Relaxed structures: I41md NbAs(001) on P4/nmm NdOBr(001)

5 cells of NbAs(001) on 4 of NdOBr(001), with [120] along [100]; the film is strained by +4.8% and +4.8% in the plane and −3.6% along its normal. The learned potential PET-MAD placed the film on the substrate, for up to three pairs of terminations. DFT then relaxed up to 6 Å on each side of the interface, with the rest of the substrate held and the rest of the film rigid, and the same atoms of each slab alone.

The interface (20 As, 24 Br, 20 Nb, 24 Nd and 24 O atoms), relaxed in r2SCAN+rVV10:
112
Lattice="8.0938 0 0 0 8.0938 0 0 0 46.08" pbc="T T F"
Br 2.022 0.003 6.753
Br 6.069 0.003 6.753
Br 2.022 4.049 6.753
Br 6.069 4.049 6.753
Nd 0.001 2.024 8.381
Nd 4.048 2.024 8.381
Nd 0.001 6.071 8.381
Nd 4.048 6.071 8.381
O 0.004 0.002 9.619
O 4.051 0.002 9.619
O 2.028 2.025 9.617
O 6.075 2.025 9.617
O 0.004 4.048 9.619
O 4.051 4.048 9.619
O 2.028 6.071 9.617
O 6.075 6.071 9.617
Nd 2.025 0.002 10.86
Nd 6.072 0.002 10.86
Nd 2.025 4.049 10.86
Nd 6.072 4.049 10.86
Br 0 2.023 12.394
Br 4.047 2.023 12.394
Br 0 6.07 12.394
Br 4.047 6.07 12.394
Br 2.023 0 14.505
Br 6.07 0 14.505
Br 2.023 4.047 14.505
Br 6.07 4.047 14.505
Nd 0 2.023 16.02
Nd 4.047 2.023 16.02
Nd 0 6.07 16.02
Nd 4.047 6.07 16.02
O 0 0 17.2
O 4.047 0 17.2
O 2.023 2.023 17.2
O 6.07 2.023 17.2
O 0 4.047 17.2
O 4.047 4.047 17.2
O 2.023 6.07 17.2
O 6.07 6.07 17.2
Nd 2.023 0 18.38
Nd 6.07 0 18.38
Nd 2.023 4.047 18.38
Nd 6.07 4.047 18.38
Br 0 2.023 19.894
Br 4.047 2.023 19.894
Br 0 6.07 19.894
Br 4.047 6.07 19.894
Br 2.023 0 22.006
Br 6.07 0 22.006
Br 2.023 4.047 22.006
Br 6.07 4.047 22.006
Nd 0.009 2.027 23.523
Nd 4.061 2.015 23.528
Nd 4.041 6.066 23.523
Nd 8.083 6.079 23.527
O 0.005 0.014 24.725
O 2.043 2.016 24.709
O 6.09 2.021 24.705
O 4.049 4.038 24.696
O 0.001 4.056 24.696
O 2.007 6.078 24.71
O 6.054 6.073 24.705
O 4.045 8.079 24.724
Nd 2.025 0.001 25.874
Nd 6.072 -0.001 25.918
Nd 2.025 4.047 25.893
Nd 6.072 4.047 25.871
Br 4.217 1.974 27.447
Br 0.139 2.162 27.445
Br 3.913 5.934 27.448
Br 7.93 6.116 27.447
Nb 0.392 3.198 30.12
Nb 3.7 4.88 30.12
Nb 5.242 1.589 30.208
Nb 6.942 6.49 30.205
Nb 2.046 8.087 30.486
As 7.67 0.819 30.624
As 6.093 4.04 30.576
As 4.515 7.259 30.626
As 2.83 2.493 30.67
As 1.26 5.586 30.666
Nb 3.683 0.825 32.636
Nb 6.913 2.439 32.615
Nb 5.276 5.641 32.615
Nb 0.414 7.257 32.634
Nb 2.048 4.041 32.662
As 1.227 1.626 33.576
As 4.484 3.244 33.564
As 7.706 4.836 33.563
As 2.868 6.455 33.576
As 6.095 8.087 33.564
Nb 7.714 0.803 35.479
Nb 2.857 2.422 35.479
Nb 6.095 4.041 35.479
Nb 1.238 5.66 35.479
Nb 4.476 7.278 35.479
As 5.285 1.61 36.396
As 0.429 3.229 36.396
As 3.666 4.848 36.396
As 6.904 6.467 36.396
As 2.048 8.085 36.396
Nb 1.24 1.611 38.344
Nb 4.478 3.23 38.344
Nb 7.715 4.848 38.344
Nb 2.859 6.467 38.344
Nb 6.097 8.086 38.344
As 3.666 0.799 39.222
As 6.904 2.417 39.222
As 2.048 4.036 39.222
As 5.285 5.655 39.222
As 0.429 7.274 39.222

The strained slab of I41md NbAs(001) alone (20 As and 20 Nb atoms), relaxed in r2SCAN+rVV10:
40
Lattice="8.0938 0 0 0 8.0938 0 0 0 22.4" pbc="T T F"
Nb 5.297 1.608 6.764
Nb 0.441 3.227 6.764
Nb 3.679 4.846 6.764
Nb 6.916 6.465 6.764
Nb 2.06 8.083 6.764
As 7.725 0.799 6.946
As 2.869 2.418 6.946
As 6.107 4.037 6.946
As 1.25 5.655 6.946
As 4.488 7.274 6.946
Nb 3.68 0.8 9.002
Nb 6.918 2.419 9.002
Nb 2.062 4.037 9.002
Nb 5.299 5.656 9.002
Nb 0.443 7.275 9.002
As 1.252 1.609 9.958
As 4.49 3.228 9.958
As 7.727 4.847 9.958
As 2.871 6.465 9.958
As 6.108 8.084 9.958
Nb 7.727 0.8 11.863
Nb 2.871 2.419 11.863
Nb 6.109 4.038 11.863
Nb 1.252 5.657 11.863
Nb 4.49 7.275 11.863
As 5.299 1.607 12.78
As 0.443 3.226 12.78
As 3.68 4.845 12.78
As 6.918 6.464 12.78
As 2.062 8.083 12.78
Nb 1.254 1.608 14.728
Nb 4.492 3.227 14.728
Nb 7.729 4.846 14.728
Nb 2.873 6.464 14.728
Nb 6.111 8.083 14.728
As 3.68 0.796 15.606
As 6.918 2.415 15.606
As 2.061 4.033 15.606
As 5.299 5.652 15.606
As 0.443 7.271 15.606
